Relaxed surfaces of TaAu (P4/mmm)

Miller indices refer to the conventional cell with roughly a = 2.9 Å, c = 4.1 Å. A slab's termination, or an adsorbate's site, needn't be the most stable one. Unless it was free, the lattice is the bulk crystal's, which may come from another functional.

A (001) slab with Au3 beyond the crystal's formula (Au5Ta2), relaxed in r2SCAN:
7
Lattice="2.8942 0 0 0 2.8942 0 0 0 27.303" pbc="T T F"
Au 0 0 7.483
Au 1.447 1.447 9.583
Ta 0 0 11.587
Au 1.447 1.447 13.651
Ta 0 0 15.716
Au 1.447 1.447 17.72
Au 0 0 19.82
